Relaxed structures: P63/mmc Mg(0001) on P6/mmm NbB2(0001)

7 cells of Mg(0001) on 7 of NbB2(0001), with [5-1-40] along [5-4-10]; the film is strained by −1.4% and −1.4% in the plane and +0.8% along its normal. The learned potential PET-MAD placed the film on the substrate, for up to three pairs of terminations. DFT then relaxed up to 6 Å on each side of the interface, with the rest of the substrate held and the rest of the film rigid, and the same atoms of each slab alone.

The interface (B56Mg35Nb28), relaxed in r2SCAN+rVV10:
119
Lattice="-1.5491 8.0495 0 -6.1965 -5.3663 0 0 0 38.4" pbc="T T F"
Nb -4.645 -2.683 7.341
Nb -6.194 0.001 7.341
Nb -3.096 0.001 7.341
Nb -7.743 2.684 7.341
Nb -4.645 2.684 7.341
Nb -1.547 2.684 7.341
Nb -3.096 5.367 7.341
B -6.196 -3.578 8.835
B -6.196 -1.788 8.834
B -3.098 -1.788 8.834
B -4.647 -0.895 8.835
B -1.549 -0.895 8.835
B -4.647 0.895 8.834
B -1.549 0.895 8.834
B -6.196 1.788 8.835
B -3.098 1.788 8.835
B -6.196 3.578 8.834
B -3.098 3.578 8.834
B -4.647 4.471 8.835
B -1.549 4.471 8.835
B -1.549 6.261 8.834
Nb -6.195 -5.366 10.561
Nb -4.646 -2.683 10.561
Nb -6.195 0 10.561
Nb -3.097 0 10.561
Nb -4.646 2.683 10.561
Nb -1.548 2.683 10.561
Nb -3.097 5.367 10.561
B -6.197 -3.578 12.199
B -6.196 -1.789 12.199
B -3.098 -1.789 12.199
B -4.647 -0.894 12.199
B -1.549 -0.894 12.199
B -4.647 0.894 12.199
B -1.549 0.894 12.199
B -6.197 1.789 12.199
B -3.098 1.789 12.199
B -6.197 3.577 12.199
B -3.098 3.578 12.199
B -4.647 4.472 12.199
B -1.549 4.472 12.199
B -1.549 6.261 12.199
Nb -4.647 -2.683 13.859
Nb -6.197 0 13.859
Nb -3.098 0 13.859
Nb 0 0 13.859
Nb -4.647 2.683 13.859
Nb -1.549 2.683 13.859
Nb -3.098 5.366 13.859
B -6.195 -3.577 15.526
B -6.199 -1.789 15.526
B -3.102 -1.787 15.528
B -4.645 -0.895 15.527
B -1.547 -0.894 15.525
B -4.649 0.894 15.525
B -1.552 0.895 15.526
B -6.194 1.788 15.525
B -3.095 1.788 15.528
B -6.199 3.579 15.527
B -3.1 3.578 15.526
B -4.646 4.472 15.526
B -1.547 4.47 15.527
B -1.551 6.262 15.525
Nb -6.193 0.001 17.148
Nb -0.003 0 17.149
Nb -4.648 2.684 17.146
Nb -3.097 5.364 17.145
Nb -4.648 -2.683 17.153
Nb -3.098 0 17.157
Nb -1.55 2.683 17.155
B -6.198 -3.579 18.882
B -6.195 -1.789 18.884
B -3.098 -1.785 18.887
B -4.652 -0.896 18.884
B -1.549 -0.894 18.879
B -4.647 0.894 18.881
B -1.543 0.898 18.883
B -6.196 1.783 18.88
B -3.101 1.789 18.889
B -6.19 3.579 18.884
B -3.1 3.582 18.879
B -4.648 4.47 18.88
B -1.557 4.471 18.882
B -1.548 6.262 18.879
Mg -4.636 -2.685 20.629
Mg -6.229 -0.047 20.59
Mg -3.092 0.02 20.613
Mg -7.698 2.699 20.581
Mg -4.63 2.651 20.614
Mg -1.565 2.691 20.622
Mg -3.136 5.405 20.598
Mg -6.263 -2.447 23.297
Mg -3.392 -1.352 23.291
Mg -2.953 1.768 23.275
Mg -5.424 3.703 23.303
Mg -0.574 -0.177 23.39
Mg -5.797 0.672 23.365
Mg -2.45 4.78 23.355
Mg -4.46 -2.721 25.904
Mg -6.895 -0.804 25.904
Mg -4.018 0.346 25.904
Mg -1.141 1.496 25.904
Mg -6.452 2.262 25.904
Mg -3.575 3.412 25.904
Mg -3.133 6.479 25.904
Mg -6.231 -2.468 28.517
Mg -3.354 -1.318 28.517
Mg -0.477 -0.168 28.517
Mg -5.788 0.598 28.517
Mg -2.911 1.748 28.517
Mg -5.346 3.665 28.517
Mg -2.469 4.815 28.517
Mg -4.46 -2.721 31.15
Mg -6.894 -0.805 31.15
Mg -4.018 0.345 31.15
Mg -1.141 1.495 31.15
Mg -6.452 2.262 31.15
Mg -3.575 3.412 31.15
Mg -3.132 6.478 31.15

The strained slab of P63/mmc Mg(0001) alone (Mg35), relaxed in r2SCAN+rVV10:
35
Lattice="-1.5491 8.0495 0 -6.1965 -5.3663 0 0 0 24" pbc="T T F"
Mg -4.492 -2.69 6.716
Mg -6.926 -0.774 6.715
Mg -4.049 0.376 6.715
Mg -1.172 1.526 6.716
Mg -6.484 2.293 6.715
Mg -3.607 3.442 6.715
Mg -3.164 6.509 6.716
Mg -6.273 -2.465 9.394
Mg -3.396 -1.315 9.395
Mg -0.519 -0.165 9.395
Mg -5.83 0.602 9.394
Mg -2.953 1.752 9.395
Mg -5.388 3.668 9.394
Mg -2.511 4.818 9.394
Mg -4.491 -2.708 11.997
Mg -6.925 -0.791 11.997
Mg -4.048 0.359 11.997
Mg -1.171 1.508 11.997
Mg -6.482 2.275 11.997
Mg -3.606 3.425 11.997
Mg -3.163 6.492 11.997
Mg -6.261 -2.455 14.609
Mg -3.384 -1.305 14.609
Mg -0.507 -0.155 14.609
Mg -5.818 0.611 14.609
Mg -2.941 1.761 14.609
Mg -5.376 3.678 14.609
Mg -2.499 4.828 14.609
Mg -4.49 -2.708 17.243
Mg -6.925 -0.792 17.243
Mg -4.048 0.358 17.243
Mg -1.171 1.508 17.243
Mg -6.482 2.275 17.243
Mg -3.605 3.425 17.243
Mg -3.163 6.491 17.243

The interface (B56Mg35Nb28), relaxed in r2SCAN+rVV10:
119
Lattice="-1.5491 8.0495 0 -6.1965 -5.3663 0 0 0 38.4" pbc="T T F"
B -6.197 -3.581 6.957
B -6.198 -1.793 6.957
B -3.1 -1.793 6.957
B -4.648 -0.898 6.957
B -1.55 -0.898 6.957
B -4.649 0.89 6.957
B -1.551 0.89 6.957
B -6.197 1.786 6.957
B -3.099 1.786 6.957
B -6.198 3.573 6.957
B -3.1 3.573 6.957
B -4.648 4.469 6.957
B -1.55 4.469 6.957
B -1.551 6.256 6.957
Nb -4.649 -2.687 8.589
Nb -6.198 -0.004 8.589
Nb -3.099 -0.003 8.589
Nb -4.649 2.68 8.589
Nb -1.55 2.68 8.589
Nb -3.099 5.363 8.589
Nb -1.55 8.046 8.589
B -6.197 -3.58 10.261
B -6.197 -1.79 10.261
B -3.099 -1.79 10.261
B -4.648 -0.896 10.261
B -1.549 -0.896 10.261
B -4.648 0.893 10.261
B -1.55 0.893 10.261
B -6.197 1.787 10.261
B -3.098 1.787 10.261
B -6.197 3.576 10.261
B -3.099 3.576 10.261
B -4.648 4.47 10.261
B -1.549 4.47 10.261
B -1.55 6.259 10.261
Nb -4.647 -2.683 11.919
Nb -6.197 0 11.919
Nb -3.098 0 11.919
Nb 0 0 11.919
Nb -4.647 2.683 11.919
Nb -1.549 2.683 11.919
Nb -3.098 5.366 11.919
B -6.197 -3.578 13.579
B -6.196 -1.789 13.579
B -3.098 -1.789 13.579
B -4.647 -0.894 13.579
B -1.549 -0.894 13.579
B -4.647 0.894 13.579
B -1.549 0.894 13.579
B -6.197 1.789 13.579
B -3.098 1.789 13.579
B -6.197 3.577 13.579
B -3.098 3.578 13.579
B -4.647 4.472 13.579
B -1.549 4.472 13.579
B -1.549 6.261 13.579
Nb -4.647 -2.683 15.223
Nb -6.198 0.001 15.222
Nb -3.099 0.001 15.222
Nb -0.001 0 15.223
Nb -4.648 2.684 15.224
Nb -1.55 2.684 15.224
Nb -3.099 5.367 15.223
B -6.196 -3.58 16.915
B -6.194 -1.787 16.916
B -3.094 -1.784 16.916
B -4.649 -0.897 16.909
B -1.551 -0.895 16.915
B -4.649 0.896 16.917
B -1.549 0.897 16.918
B -6.199 1.784 16.915
B -3.102 1.787 16.912
B -6.194 3.581 16.919
B -3.098 3.58 16.922
B -4.647 4.47 16.914
B -1.552 4.468 16.913
B -1.547 6.263 16.919
Nb -6.195 -5.364 18.444
Nb -4.635 -2.675 18.448
Nb -3.107 0.007 18.449
Nb -4.65 2.68 18.45
Nb -1.547 2.681 18.447
Nb -6.199 -0.013 18.451
Nb -3.097 5.37 18.452
Mg -6.122 -3.559 20.855
Mg -4.64 -0.898 20.91
Mg -1.599 -0.825 20.857
Mg -6.233 1.716 20.862
Mg -3.089 1.818 20.892
Mg -4.65 4.439 20.894
Mg -1.572 4.463 20.9
Mg -4.008 -2.505 23.623
Mg -6.341 -0.567 23.624
Mg -3.492 0.482 23.629
Mg -3.069 3.599 23.614
Mg -0.711 1.682 23.702
Mg -5.913 2.545 23.698
Mg -2.55 6.622 23.697
Mg -5.024 -3.921 26.254
Mg -4.582 -0.855 26.254
Mg -1.705 0.295 26.254
Mg -7.016 1.062 26.254
Mg -4.139 2.212 26.254
Mg -1.262 3.362 26.254
Mg -3.696 5.279 26.254
Mg -3.918 -2.518 28.866
Mg -6.352 -0.602 28.866
Mg -3.475 0.548 28.866
Mg -0.598 1.698 28.866
Mg -5.909 2.465 28.866
Mg -3.032 3.615 28.866
Mg -2.59 6.681 28.866
Mg -5.024 -3.921 31.5
Mg -4.581 -0.855 31.5
Mg -1.704 0.295 31.5
Mg -7.016 1.062 31.5
Mg -4.139 2.212 31.5
Mg -1.262 3.362 31.5
Mg -3.696 5.278 31.5
